Relaxed structures from a DFT study of these cases:
- tricarbonyl(1,3-cyclohexadiene)ruthenium adsorbed on a full inhibitor layer of bis(dimethylamino)dimethylsilane (bound by SiMe2(NMe2)2 → SiC4H12N* + C2H6N*; 1.1 per nm²) on bare TiN(100)
- the reaction [C2H6N]* + Ru(chd)(CO)3 → [C2H6N]Ru(chd)(CO)2* + CO (Ru(chd)(CO)3 = tricarbonyl(1,3-cyclohexadiene)ruthenium) at a full inhibitor layer of bis(dimethylamino)dimethylsilane (bound by SiMe2(NMe2)2 → SiC4H12N* + C2H6N*; 1.1 per nm²) on bare TiN(100)
- tricarbonyl(1,3-cyclohexadiene)ruthenium adsorbed on a full inhibitor layer of bis(dimethylamino)dimethylsilane (bound by SiMe2(NMe2)2 → SiC4H12N* + C2H6N*; 1.1 per nm²), less one molecule per cell, on bare TiN(100)
- the reaction [C2H6N]* + Ru(chd)(CO)3 → [C2H6N]Ru(chd)(CO)2* + CO (Ru(chd)(CO)3 = tricarbonyl(1,3-cyclohexadiene)ruthenium) at a full inhibitor layer of bis(dimethylamino)dimethylsilane (bound by SiMe2(NMe2)2 → SiC4H12N* + C2H6N*; 1.1 per nm²), less one molecule per cell, on bare TiN(100)
- the reaction Ru(chd)(CO)3 → Ru(chd)(CO)2* + CO* (Ru(chd)(CO)3 = tricarbonyl(1,3-cyclohexadiene)ruthenium) at a full inhibitor layer of bis(dimethylamino)dimethylsilane (bound by SiMe2(NMe2)2 → SiC4H12N* + C2H6N*; 1.1 per nm²), less one molecule per cell, on bare TiN(100)
- the reaction Ru(chd)(CO)3 → C9H7O3Ru* + H* (by C-H scission, on the surface's metal atoms; Ru(chd)(CO)3 = tricarbonyl(1,3-cyclohexadiene)ruthenium) at a full inhibitor layer of bis(dimethylamino)dimethylsilane (bound by SiMe2(NMe2)2 → SiC4H12N* + C2H6N*; 1.1 per nm²), less one molecule per cell, on bare TiN(100)

They can include metastable forms and reference structures, such as a clean host or a free molecule. Learned potentials proposed many of the starting structures, and made any amorphous part.

A slab (C21H44N84O3RuSi2Ti80), relaxed in r2SCAN+rVV10 with the first 80 atoms held:
235
Lattice="13.3585 0 0 0 13.3585 0 0 0 27.5" pbc="T T F"
N 0 0 6
N 6.679 0 6
Ti 4.676 0.668 6
Ti 11.355 0.668 6
N 2.672 1.336 6
N 9.351 1.336 6
Ti 0.668 2.004 6
Ti 7.347 2.004 6
N 5.343 2.672 6
N 12.023 2.672 6
Ti 3.34 3.34 6
Ti 10.019 3.34 6
N 1.336 4.008 6
N 8.015 4.008 6
Ti 6.011 4.676 6
Ti 12.691 4.676 6
N 4.008 5.343 6
N 10.687 5.343 6
Ti 2.004 6.011 6
Ti 8.683 6.011 6
N 0 6.679 6
N 6.679 6.679 6
Ti 4.676 7.347 6
Ti 11.355 7.347 6
N 2.672 8.015 6
N 9.351 8.015 6
Ti 0.668 8.683 6
Ti 7.347 8.683 6
N 5.343 9.351 6
N 12.023 9.351 6
Ti 3.34 10.019 6
Ti 10.019 10.019 6
N 1.336 10.687 6
N 8.015 10.687 6
Ti 6.011 11.355 6
Ti 12.691 11.355 6
N 4.008 12.023 6
N 10.687 12.023 6
Ti 2.004 12.691 6
Ti 8.683 12.691 6
Ti 0 0 8.112
Ti 6.679 0 8.112
N 4.676 0.668 8.112
N 11.355 0.668 8.112
Ti 2.672 1.336 8.112
Ti 9.351 1.336 8.112
N 0.668 2.004 8.112
N 7.347 2.004 8.112
Ti 5.343 2.672 8.112
Ti 12.023 2.672 8.112
N 3.34 3.34 8.112
N 10.019 3.34 8.112
Ti 1.336 4.008 8.112
Ti 8.015 4.008 8.112
N 6.011 4.676 8.112
N 12.691 4.676 8.112
Ti 4.008 5.343 8.112
Ti 10.687 5.343 8.112
N 2.004 6.011 8.112
N 8.683 6.011 8.112
Ti 0 6.679 8.112
Ti 6.679 6.679 8.112
N 4.676 7.347 8.112
N 11.355 7.347 8.112
Ti 2.672 8.015 8.112
Ti 9.351 8.015 8.112
N 0.668 8.683 8.112
N 7.347 8.683 8.112
Ti 5.343 9.351 8.112
Ti 12.023 9.351 8.112
N 3.34 10.019 8.112
N 10.019 10.019 8.112
Ti 1.336 10.687 8.112
Ti 8.015 10.687 8.112
N 6.011 11.355 8.112
N 12.691 11.355 8.112
Ti 4.008 12.023 8.112
Ti 10.687 12.023 8.112
N 2.004 12.691 8.112
N 8.683 12.691 8.112
Ti 4.68 0.663 10.208
Ti 11.375 0.66 10.19
N 9.356 1.344 10.216
Ti 0.677 1.976 10.241
Ti 7.326 1.992 10.217
N 5.338 2.666 10.243
N 12.026 2.674 10.23
Ti 3.34 3.307 10.229
Ti 10.024 3.366 10.226
N 1.332 4.001 10.24
N 8.011 4.01 10.229
Ti 6.003 4.67 10.219
Ti 12.67 4.692 10.239
N 4.006 5.345 10.238
N 10.688 5.349 10.246
Ti 2.001 6.013 10.222
Ti 8.711 6.017 10.223
N 0.003 6.681 10.232
N 6.68 6.677 10.233
Ti 11.359 7.332 10.213
Ti 4.681 7.378 10.197
N 2.674 8.02 10.231
N 9.347 8.019 10.234
Ti 0.666 8.687 10.223
Ti 7.317 8.695 10.216
N 12.027 9.352 10.232
Ti 3.369 10.023 10.235
Ti 10.029 10.013 10.215
N 1.347 10.689 10.25
N 8.016 10.686 10.228
Ti 6.001 11.354 10.231
Ti 12.708 11.371 10.229
N 10.686 12.023 10.216
Ti 8.667 12.695 10.212
N 6.673 13.355 10.227
N 2.677 1.324 10.266
N 5.344 9.356 10.255
N 4.004 12.029 10.257
Ti 1.995 12.702 10.266
N 0.001 13.357 10.271
Ti 9.368 1.375 12.188
Ti 12.045 2.674 12.222
Ti 5.358 2.756 12.244
Ti 1.34 4.01 12.221
Ti 8.007 4.012 12.209
Ti 3.984 5.346 12.223
Ti 0.105 6.648 12.238
Ti 6.67 6.653 12.215
Ti 2.693 8.036 12.22
Ti 9.274 8.057 12.213
Ti 12.047 9.439 12.21
Ti 8.021 10.684 12.21
Ti 10.652 12.02 12.214
N 11.332 0.678 12.263
Ti 2.566 1.366 12.325
N 7.352 2.017 12.346
Ti 10.634 5.243 12.327
N 4.674 7.323 12.318
N 0.667 8.675 12.348
Ti 1.332 10.677 12.285
N 6.023 11.363 12.342
Ti 3.988 11.937 12.261
Ti 6.827 13.347 12.283
N 0.642 2.009 12.376
N 3.336 3.34 12.389
N 10.013 3.328 12.403
N 6.006 4.68 12.398
N 12.695 4.683 12.395
N 2.019 6.016 12.391
N 8.675 6.023 12.359
N 7.355 8.677 12.371
N 3.352 10.017 12.362
N 10.019 10.017 12.379
N 12.676 11.347 12.376
N 2.001 12.687 12.4
N 8.714 12.695 12.351
Ti 13.284 13.325 12.393
Ti 5.382 9.325 12.527
N 11.362 7.39 12.68
N 4.721 0.675 12.759
H 10.514 12.877 14.267
Si 5.131 0.51 14.449
Si 11.444 7.155 14.388
H 11.224 1.719 14.456
N 5.334 9.131 14.524
N 6.872 0.048 14.595
H 0.545 6.373 14.605
H 3.242 9.01 14.642
O 1.366 10.433 14.626
O 2.258 1.41 14.662
N 10.647 5.583 14.701
H 6.633 11.301 14.703
N 12.5 0.06 14.765
H 7.609 2.026 14.795
H 8.698 6.409 14.836
H 11.597 11.52 14.763
H 3.217 12.343 14.765
H 8.834 0.753 14.87
H 12.909 2.119 14.895
H 5.636 2.93 14.887
H 7.398 9.127 14.91
C 11.342 12.566 14.94
H 12.398 4.435 14.952
H 4.728 11.459 14.96
H 8.282 11.901 14.989
C 12.089 1.419 15.077
C 13.194 7.066 15.078
H 0.29 8.059 15.062
H 9.562 8.706 15.075
C 7.81 1.024 15.159
H 8.801 4.678 15.159
H 4.098 7.536 15.18
C 4.132 8.644 15.158
C 7.215 12.095 15.164
C 4.225 12.41 15.171
C 9.31 5.64 15.304
H 6.579 7.614 15.339
C 6.469 8.72 15.311
H 11.144 9.433 15.288
C 1.118 11.371 15.285
C 1.674 0.71 15.399
C 5.035 2.147 15.37
H 10.884 3.626 15.386
C 11.426 4.572 15.422
C 10.59 8.493 15.381
H 4.023 2.53 15.454
H 10.892 12.64 15.943
H 11.769 1.548 16.124
H 13.128 6.74 16.121
H 4.052 8.985 16.204
H 7.041 12.069 16.248
H 7.773 1.022 16.257
H 4.098 12.473 16.255
Ru 0.641 12.829 16.282
H 5.45 2.032 16.377
H 9.367 5.834 16.383
H 10.571 8.228 16.443
H 6.377 9.045 16.362
H 11.567 4.841 16.478
H 11.821 11.107 17.235
C 12.732 11.546 17.632
H 0.443 9.695 17.74
H 11.744 0.127 18.02
C 9.233 11.189 18.012
C 12.662 12.907 18.059
C 1.679 12.658 18.192
H 2.453 10.67 18.306
H 2.65 13.138 18.283
C 0.534 0.155 18.385
C 0.282 10.578 18.364
O 9.152 12.247 18.392
H 0.595 1.206 18.643
C 1.621 11.24 18.727
H 13.132 10.224 19.271
H 1.763 11.243 19.815

A slab (C20H44N84O2RuSi2Ti80), relaxed in r2SCAN+rVV10 with the first 80 atoms held:
233
Lattice="13.3585 0 0 0 13.3585 0 0 0 27.5" pbc="T T F"
N 0 0 6
N 6.679 0 6
Ti 4.676 0.668 6
Ti 11.355 0.668 6
N 2.672 1.336 6
N 9.351 1.336 6
Ti 0.668 2.004 6
Ti 7.347 2.004 6
N 5.343 2.672 6
N 12.023 2.672 6
Ti 3.34 3.34 6
Ti 10.019 3.34 6
N 1.336 4.008 6
N 8.015 4.008 6
Ti 6.011 4.676 6
Ti 12.691 4.676 6
N 4.008 5.343 6
N 10.687 5.343 6
Ti 2.004 6.011 6
Ti 8.683 6.011 6
N 0 6.679 6
N 6.679 6.679 6
Ti 4.676 7.347 6
Ti 11.355 7.347 6
N 2.672 8.015 6
N 9.351 8.015 6
Ti 0.668 8.683 6
Ti 7.347 8.683 6
N 5.343 9.351 6
N 12.023 9.351 6
Ti 3.34 10.019 6
Ti 10.019 10.019 6
N 1.336 10.687 6
N 8.015 10.687 6
Ti 6.011 11.355 6
Ti 12.691 11.355 6
N 4.008 12.023 6
N 10.687 12.023 6
Ti 2.004 12.691 6
Ti 8.683 12.691 6
Ti 0 0 8.112
Ti 6.679 0 8.112
N 4.676 0.668 8.112
N 11.355 0.668 8.112
Ti 2.672 1.336 8.112
Ti 9.351 1.336 8.112
N 0.668 2.004 8.112
N 7.347 2.004 8.112
Ti 5.343 2.672 8.112
Ti 12.023 2.672 8.112
N 3.34 3.34 8.112
N 10.019 3.34 8.112
Ti 1.336 4.008 8.112
Ti 8.015 4.008 8.112
N 6.011 4.676 8.112
N 12.691 4.676 8.112
Ti 4.008 5.343 8.112
Ti 10.687 5.343 8.112
N 2.004 6.011 8.112
N 8.683 6.011 8.112
Ti 0 6.679 8.112
Ti 6.679 6.679 8.112
N 4.676 7.347 8.112
N 11.355 7.347 8.112
Ti 2.672 8.015 8.112
Ti 9.351 8.015 8.112
N 0.668 8.683 8.112
N 7.347 8.683 8.112
Ti 5.343 9.351 8.112
Ti 12.023 9.351 8.112
N 3.34 10.019 8.112
N 10.019 10.019 8.112
Ti 1.336 10.687 8.112
Ti 8.015 10.687 8.112
N 6.011 11.355 8.112
N 12.691 11.355 8.112
Ti 4.008 12.023 8.112
Ti 10.687 12.023 8.112
N 2.004 12.691 8.112
N 8.683 12.691 8.112
Ti 4.68 0.663 10.209
Ti 11.374 0.66 10.189
N 9.355 1.344 10.215
Ti 0.678 1.976 10.241
Ti 7.326 1.992 10.217
N 5.338 2.666 10.243
N 12.026 2.674 10.23
Ti 3.34 3.307 10.229
Ti 10.024 3.366 10.226
N 1.332 4.001 10.24
N 8.011 4.009 10.229
Ti 6.003 4.67 10.218
Ti 12.67 4.692 10.239
N 4.006 5.345 10.238
N 10.688 5.349 10.246
Ti 2.001 6.013 10.222
Ti 8.711 6.016 10.222
N 0.003 6.681 10.232
N 6.68 6.677 10.232
Ti 11.36 7.332 10.212
Ti 4.681 7.378 10.197
N 2.674 8.02 10.231
N 9.347 8.019 10.233
Ti 0.666 8.686 10.223
Ti 7.317 8.695 10.215
N 12.027 9.352 10.232
Ti 3.369 10.023 10.236
Ti 10.029 10.013 10.214
N 8.016 10.686 10.228
Ti 6 11.353 10.231
Ti 12.708 11.371 10.229
N 10.686 12.023 10.216
Ti 8.667 12.696 10.211
N 6.673 13.355 10.227
N 2.677 1.324 10.266
N 5.343 9.356 10.256
N 1.347 10.689 10.25
N 4.005 12.029 10.257
Ti 1.995 12.702 10.266
N 0.001 13.357 10.271
Ti 9.368 1.375 12.188
Ti 12.045 2.674 12.222
Ti 5.358 2.755 12.244
Ti 1.34 4.01 12.221
Ti 8.008 4.012 12.209
Ti 3.984 5.346 12.223
Ti 0.105 6.648 12.238
Ti 6.67 6.653 12.215
Ti 2.693 8.036 12.221
Ti 9.274 8.057 12.212
Ti 12.047 9.439 12.21
Ti 8.021 10.684 12.21
Ti 10.652 12.021 12.215
N 11.332 0.679 12.262
Ti 2.566 1.366 12.326
N 7.352 2.017 12.345
Ti 10.634 5.244 12.327
N 4.674 7.323 12.318
N 0.667 8.675 12.349
Ti 1.332 10.677 12.285
N 6.024 11.362 12.343
Ti 3.989 11.937 12.263
N 8.714 12.695 12.35
Ti 6.826 13.346 12.284
N 0.642 2.009 12.375
N 3.336 3.34 12.389
N 10.013 3.328 12.402
N 6.006 4.679 12.398
N 12.695 4.683 12.395
N 2.019 6.016 12.391
N 8.675 6.023 12.359
N 7.355 8.677 12.37
N 3.351 10.016 12.363
N 10.019 10.017 12.38
N 12.676 11.347 12.376
N 2.001 12.687 12.401
Ti 13.284 13.325 12.392
Ti 5.382 9.325 12.526
N 11.362 7.391 12.682
N 4.722 0.675 12.763
H 10.51 12.88 14.264
H 11.222 1.724 14.449
Si 11.447 7.154 14.389
Si 5.133 0.505 14.453
N 5.335 9.129 14.524
N 6.875 0.045 14.599
H 0.548 6.369 14.6
H 3.242 9.018 14.648
O 1.359 10.436 14.634
O 2.256 1.407 14.662
N 10.647 5.584 14.701
H 6.627 11.3 14.728
N 12.494 0.065 14.768
H 7.612 2.025 14.788
H 8.701 6.416 14.835
H 11.593 11.525 14.765
H 3.214 12.346 14.774
H 8.837 0.752 14.867
H 12.905 2.122 14.898
H 5.639 2.922 14.9
H 7.4 9.113 14.899
H 4.723 11.451 14.946
C 11.336 12.57 14.941
H 12.394 4.431 14.953
H 8.287 11.892 14.953
C 12.083 1.424 15.075
C 13.197 7.06 15.076
H 0.295 8.053 15.065
H 9.574 8.713 15.077
C 7.813 1.024 15.156
H 8.797 4.685 15.156
H 4.094 7.54 15.183
C 4.132 8.648 15.161
C 7.229 12.093 15.164
C 4.227 12.403 15.17
C 9.309 5.645 15.303
C 6.47 8.719 15.31
H 11.161 9.427 15.307
C 1.104 11.371 15.295
C 1.671 0.707 15.399
C 5.034 2.139 15.378
H 10.878 3.626 15.385
C 11.422 4.571 15.422
H 6.572 7.612 15.35
C 10.598 8.492 15.388
H 4.022 2.524 15.459
H 10.882 12.643 15.942
H 11.757 1.555 16.12
H 13.132 6.729 16.118
H 4.057 8.989 16.208
H 7.779 1.027 16.254
H 7.096 12.075 16.255
H 4.111 12.456 16.256
Ru 0.633 12.836 16.288
H 5.444 2.02 16.387
H 9.366 5.835 16.383
H 10.574 8.212 16.447
H 6.385 9.056 16.357
H 11.564 4.839 16.479
H 11.778 11.168 17.292
C 12.706 11.591 17.665
H 0.389 9.726 17.781
H 11.76 0.196 18.029
C 12.667 12.96 18.072
C 1.681 12.67 18.193
H 2.421 10.67 18.327
H 2.661 13.133 18.269
C 0.552 0.19 18.38
C 0.248 10.616 18.399
H 0.637 1.244 18.619
C 1.6 11.26 18.744
H 13.1 10.279 19.312
H 1.749 11.274 19.832

A slab (C15H26N82O3RuSiTi80), relaxed in r2SCAN+rVV10 with the first 80 atoms held:
208
Lattice="13.3585 0 0 0 13.3585 0 0 0 27.5" pbc="T T F"
N 0 0 6
N 6.679 0 6
Ti 4.676 0.668 6
Ti 11.355 0.668 6
N 2.672 1.336 6
N 9.351 1.336 6
Ti 0.668 2.004 6
Ti 7.347 2.004 6
N 5.343 2.672 6
N 12.023 2.672 6
Ti 3.34 3.34 6
Ti 10.019 3.34 6
N 1.336 4.008 6
N 8.015 4.008 6
Ti 6.011 4.676 6
Ti 12.691 4.676 6
N 4.008 5.343 6
N 10.687 5.343 6
Ti 2.004 6.011 6
Ti 8.683 6.011 6
N 0 6.679 6
N 6.679 6.679 6
Ti 4.676 7.347 6
Ti 11.355 7.347 6
N 2.672 8.015 6
N 9.351 8.015 6
Ti 0.668 8.683 6
Ti 7.347 8.683 6
N 5.343 9.351 6
N 12.023 9.351 6
Ti 3.34 10.019 6
Ti 10.019 10.019 6
N 1.336 10.687 6
N 8.015 10.687 6
Ti 6.011 11.355 6
Ti 12.691 11.355 6
N 4.008 12.023 6
N 10.687 12.023 6
Ti 2.004 12.691 6
Ti 8.683 12.691 6
Ti 0 0 8.112
Ti 6.679 0 8.112
N 4.676 0.668 8.112
N 11.355 0.668 8.112
Ti 2.672 1.336 8.112
Ti 9.351 1.336 8.112
N 0.668 2.004 8.112
N 7.347 2.004 8.112
Ti 5.343 2.672 8.112
Ti 12.023 2.672 8.112
N 3.34 3.34 8.112
N 10.019 3.34 8.112
Ti 1.336 4.008 8.112
Ti 8.015 4.008 8.112
N 6.011 4.676 8.112
N 12.691 4.676 8.112
Ti 4.008 5.343 8.112
Ti 10.687 5.343 8.112
N 2.004 6.011 8.112
N 8.683 6.011 8.112
Ti 0 6.679 8.112
Ti 6.679 6.679 8.112
N 4.676 7.347 8.112
N 11.355 7.347 8.112
Ti 2.672 8.015 8.112
Ti 9.351 8.015 8.112
N 0.668 8.683 8.112
N 7.347 8.683 8.112
Ti 5.343 9.351 8.112
Ti 12.023 9.351 8.112
N 3.34 10.019 8.112
N 10.019 10.019 8.112
Ti 1.336 10.687 8.112
Ti 8.015 10.687 8.112
N 6.011 11.355 8.112
N 12.691 11.355 8.112
Ti 4.008 12.023 8.112
Ti 10.687 12.023 8.112
N 2.004 12.691 8.112
N 8.683 12.691 8.112
Ti 4.689 0.665 10.221
Ti 11.351 0.656 10.218
N 2.675 1.33 10.242
N 9.354 1.338 10.234
Ti 0.67 2.005 10.221
Ti 7.338 1.991 10.235
N 5.342 2.669 10.236
N 12.021 2.67 10.238
Ti 3.342 3.331 10.222
Ti 10.02 3.342 10.212
N 1.334 4.009 10.237
N 8.015 4.008 10.235
Ti 6.006 4.671 10.227
Ti 12.688 4.68 10.215
N 10.687 5.345 10.237
N 4.006 5.352 10.238
Ti 2.002 6.011 10.219
Ti 8.686 6.016 10.212
N 0.003 6.683 10.236
N 6.679 6.679 10.236
Ti 11.361 7.346 10.223
Ti 4.683 7.373 10.207
N 2.67 8.015 10.235
N 9.344 8.02 10.239
Ti 0.668 8.695 10.229
Ti 7.314 8.695 10.217
N 12.023 9.352 10.236
Ti 3.367 10.013 10.234
Ti 10.025 10.024 10.224
N 1.341 10.684 10.238
N 8.015 10.686 10.237
Ti 6.002 11.351 10.239
Ti 12.688 11.353 10.228
N 4.009 12.024 10.24
N 10.684 12.022 10.238
Ti 2.007 12.679 10.236
Ti 8.669 12.697 10.235
N 6.678 13.353 10.243
N 13.356 13.356 10.239
N 5.344 9.353 10.261
Ti 2.58 1.365 12.23
Ti 9.373 1.359 12.224
Ti 12.032 2.673 12.231
Ti 5.36 2.77 12.234
Ti 1.334 4.023 12.228
Ti 8.031 4.014 12.222
Ti 3.987 5.349 12.224
Ti 10.683 5.34 12.227
Ti 0.001 6.676 12.233
Ti 6.678 6.664 12.226
Ti 2.675 8.019 12.227
Ti 9.349 8.009 12.22
Ti 12.022 9.356 12.229
Ti 8.016 10.669 12.223
Ti 3.975 11.933 12.238
Ti 13.345 13.347 12.228
N 4.668 7.324 12.327
Ti 1.32 10.689 12.262
Ti 10.666 12.028 12.269
Ti 6.805 13.344 12.311
N 11.359 0.678 12.381
N 0.662 2.007 12.399
N 7.351 2.018 12.371
N 3.333 3.343 12.386
N 10.024 3.345 12.388
N 6.011 4.684 12.403
N 12.688 4.681 12.39
N 2.001 6.017 12.392
N 8.688 6.014 12.389
N 11.354 7.344 12.374
N 0.66 8.678 12.376
N 7.355 8.674 12.36
N 3.339 10.014 12.366
N 10.015 10.004 12.384
N 6.014 11.357 12.352
N 12.685 11.355 12.379
N 2.001 12.699 12.382
N 8.7 12.69 12.384
Ti 5.363 9.324 12.534
N 4.658 0.68 12.688
Si 4.924 0.569 14.396
N 5.306 9.138 14.532
N 6.625 0.058 14.645
H 0.167 7.438 14.7
H 11.135 8.113 14.69
H 3.219 8.976 14.653
O 1.337 10.628 14.665
O 10.553 11.932 14.73
H 5.259 3.05 14.845
H 3.905 11.635 14.794
H 7.421 2.011 14.851
H 7.375 9.194 14.903
H 6.17 11.35 14.856
H 7.883 11.784 15.04
H 8.584 0.693 15.063
H 3.632 2.513 15.228
H 4.1 7.52 15.194
C 4.119 8.628 15.171
C 3.831 12.648 15.214
H 2.781 12.946 15.167
C 7.554 1.014 15.262
C 4.683 2.215 15.264
C 6.458 8.772 15.32
C 6.854 12.097 15.254
H 6.601 7.672 15.367
C 0.439 10.429 15.364
C 11.136 11.208 15.418
H 12.596 6.18 15.513
C 12.929 7.222 15.597
C 11.723 8.133 15.604
H 4.037 8.969 16.218
H 4.981 2.129 16.314
H 6.741 12.142 16.346
H 4.115 12.548 16.268
H 7.42 1.048 16.352
H 6.362 9.117 16.364
Ru 12.295 10.124 16.462
H 1.459 7.686 16.572
C 0.435 7.429 16.849
C 11.005 8.365 16.819
H 9.928 8.487 16.852
H 0.497 6.501 17.43
C 13.222 8.52 17.73
C 12.58 11.531 17.731
C 11.811 8.577 17.962
H 0.5 8.84 18.549
O 12.782 12.363 18.492
H 11.379 8.871 18.911

A slab (C15H26N82O3RuSiTi80), relaxed in r2SCAN+rVV10 with the first 80 atoms held:
208
Lattice="13.3585 0 0 0 13.3585 0 0 0 27.5" pbc="T T F"
N 0 0 6
N 6.679 0 6
Ti 4.676 0.668 6
Ti 11.355 0.668 6
N 2.672 1.336 6
N 9.351 1.336 6
Ti 0.668 2.004 6
Ti 7.347 2.004 6
N 5.343 2.672 6
N 12.023 2.672 6
Ti 3.34 3.34 6
Ti 10.019 3.34 6
N 1.336 4.008 6
N 8.015 4.008 6
Ti 6.011 4.676 6
Ti 12.691 4.676 6
N 4.008 5.343 6
N 10.687 5.343 6
Ti 2.004 6.011 6
Ti 8.683 6.011 6
N 0 6.679 6
N 6.679 6.679 6
Ti 4.676 7.347 6
Ti 11.355 7.347 6
N 2.672 8.015 6
N 9.351 8.015 6
Ti 0.668 8.683 6
Ti 7.347 8.683 6
N 5.343 9.351 6
N 12.023 9.351 6
Ti 3.34 10.019 6
Ti 10.019 10.019 6
N 1.336 10.687 6
N 8.015 10.687 6
Ti 6.011 11.355 6
Ti 12.691 11.355 6
N 4.008 12.023 6
N 10.687 12.023 6
Ti 2.004 12.691 6
Ti 8.683 12.691 6
Ti 0 0 8.112
Ti 6.679 0 8.112
N 4.676 0.668 8.112
N 11.355 0.668 8.112
Ti 2.672 1.336 8.112
Ti 9.351 1.336 8.112
N 0.668 2.004 8.112
N 7.347 2.004 8.112
Ti 5.343 2.672 8.112
Ti 12.023 2.672 8.112
N 3.34 3.34 8.112
N 10.019 3.34 8.112
Ti 1.336 4.008 8.112
Ti 8.015 4.008 8.112
N 6.011 4.676 8.112
N 12.691 4.676 8.112
Ti 4.008 5.343 8.112
Ti 10.687 5.343 8.112
N 2.004 6.011 8.112
N 8.683 6.011 8.112
Ti 0 6.679 8.112
Ti 6.679 6.679 8.112
N 4.676 7.347 8.112
N 11.355 7.347 8.112
Ti 2.672 8.015 8.112
Ti 9.351 8.015 8.112
N 0.668 8.683 8.112
N 7.347 8.683 8.112
Ti 5.343 9.351 8.112
Ti 12.023 9.351 8.112
N 3.34 10.019 8.112
N 10.019 10.019 8.112
Ti 1.336 10.687 8.112
Ti 8.015 10.687 8.112
N 6.011 11.355 8.112
N 12.691 11.355 8.112
Ti 4.008 12.023 8.112
Ti 10.687 12.023 8.112
N 2.004 12.691 8.112
N 8.683 12.691 8.112
Ti 4.691 0.663 10.227
Ti 11.354 0.666 10.207
N 2.677 1.331 10.241
N 9.354 1.338 10.233
Ti 0.671 2.005 10.22
Ti 7.339 1.991 10.235
N 5.344 2.669 10.236
N 12.022 2.674 10.237
Ti 3.344 3.331 10.221
Ti 10.019 3.341 10.212
N 1.335 4.009 10.236
N 8.016 4.01 10.236
Ti 6.008 4.67 10.226
Ti 12.689 4.686 10.219
N 10.687 5.345 10.237
N 4.005 5.353 10.238
Ti 1.995 6.015 10.222
Ti 8.687 6.019 10.215
N 0.003 6.681 10.237
N 6.679 6.68 10.237
Ti 11.369 7.344 10.229
Ti 4.683 7.374 10.208
N 2.669 8.016 10.237
N 9.345 8.018 10.237
Ti 0.662 8.687 10.237
Ti 7.311 8.697 10.217
N 12.022 9.351 10.239
Ti 3.363 10.015 10.24
Ti 10.024 10.013 10.22
N 1.343 10.682 10.24
N 8.015 10.686 10.238
Ti 6.001 11.35 10.24
Ti 12.698 11.349 10.218
N 4.008 12.024 10.241
N 10.684 12.022 10.236
Ti 2.008 12.683 10.233
Ti 8.66 12.7 10.234
N 6.675 13.353 10.243
N 13.357 13.357 10.236
N 5.341 9.354 10.261
Ti 2.58 1.366 12.229
Ti 9.374 1.357 12.224
Ti 12.032 2.672 12.229
Ti 5.361 2.77 12.234
Ti 1.336 4.021 12.225
Ti 8.032 4.014 12.223
Ti 10.684 5.341 12.227
Ti 3.987 5.35 12.223
Ti 6.678 6.665 12.226
Ti 2.673 8.022 12.229
Ti 9.35 8.01 12.217
Ti 12.018 9.351 12.243
Ti 8.015 10.671 12.224
Ti 3.973 11.932 12.242
Ti 10.679 12.032 12.22
Ti 13.345 13.349 12.225
Ti 0.004 6.668 12.266
N 4.668 7.325 12.327
Ti 1.307 10.698 12.262
Ti 6.808 13.344 12.314
N 11.358 0.672 12.383
N 0.662 2.007 12.398
N 7.353 2.017 12.372
N 3.334 3.343 12.384
N 10.025 3.344 12.389
N 6.011 4.684 12.402
N 12.687 4.673 12.374
N 2.008 6.013 12.379
N 8.688 6.014 12.39
N 11.346 7.345 12.382
N 0.666 8.681 12.375
N 7.356 8.676 12.364
N 3.334 10.016 12.373
N 10.018 10.011 12.383
N 6.014 11.357 12.354
N 12.676 11.359 12.373
N 1.999 12.699 12.379
N 8.71 12.686 12.403
Ti 5.36 9.324 12.54
N 4.659 0.68 12.684
Si 4.913 0.56 14.393
N 5.287 9.142 14.535
N 6.619 0.066 14.653
O 13.336 6.623 14.734
H 3.198 8.974 14.662
O 1.106 10.744 14.724
H 10.348 10.701 14.737
H 3.916 11.606 14.77
H 7.389 2.029 14.857
H 5.189 3.052 14.862
H 9.869 8.231 14.911
H 7.352 9.231 14.913
H 6.186 11.355 14.864
H 8.569 0.728 15.07
H 7.893 11.805 15.057
H 2.778 12.903 15.148
H 3.581 2.465 15.243
H 4.087 7.508 15.168
C 4.102 8.617 15.168
C 0.236 10.169 15.225
C 3.83 12.617 15.194
C 7.534 1.033 15.27
C 4.64 2.195 15.274
C 12.934 7.567 15.266
C 6.441 8.795 15.327
C 6.859 12.11 15.265
H 6.604 7.698 15.378
C 10.439 10.193 15.691
C 10.161 8.808 15.784
H 4.024 8.936 16.221
Ru 12.31 9.122 16.159
H 4.113 12.511 16.247
H 4.939 2.107 16.324
H 7.4 1.066 16.359
H 6.338 9.142 16.37
H 6.741 12.154 16.357
H 11.361 11.797 16.776
C 10.985 10.783 16.873
C 10.454 8.204 17.042
H 10.408 7.12 17.082
C 13.252 8.969 17.81
C 10.391 10.43 18.22
C 10.083 8.927 18.318
H 9.477 11.018 18.366
H 9.015 8.767 18.511
O 0.401 8.882 18.833
H 11.08 10.734 19.011
H 10.616 8.477 19.158
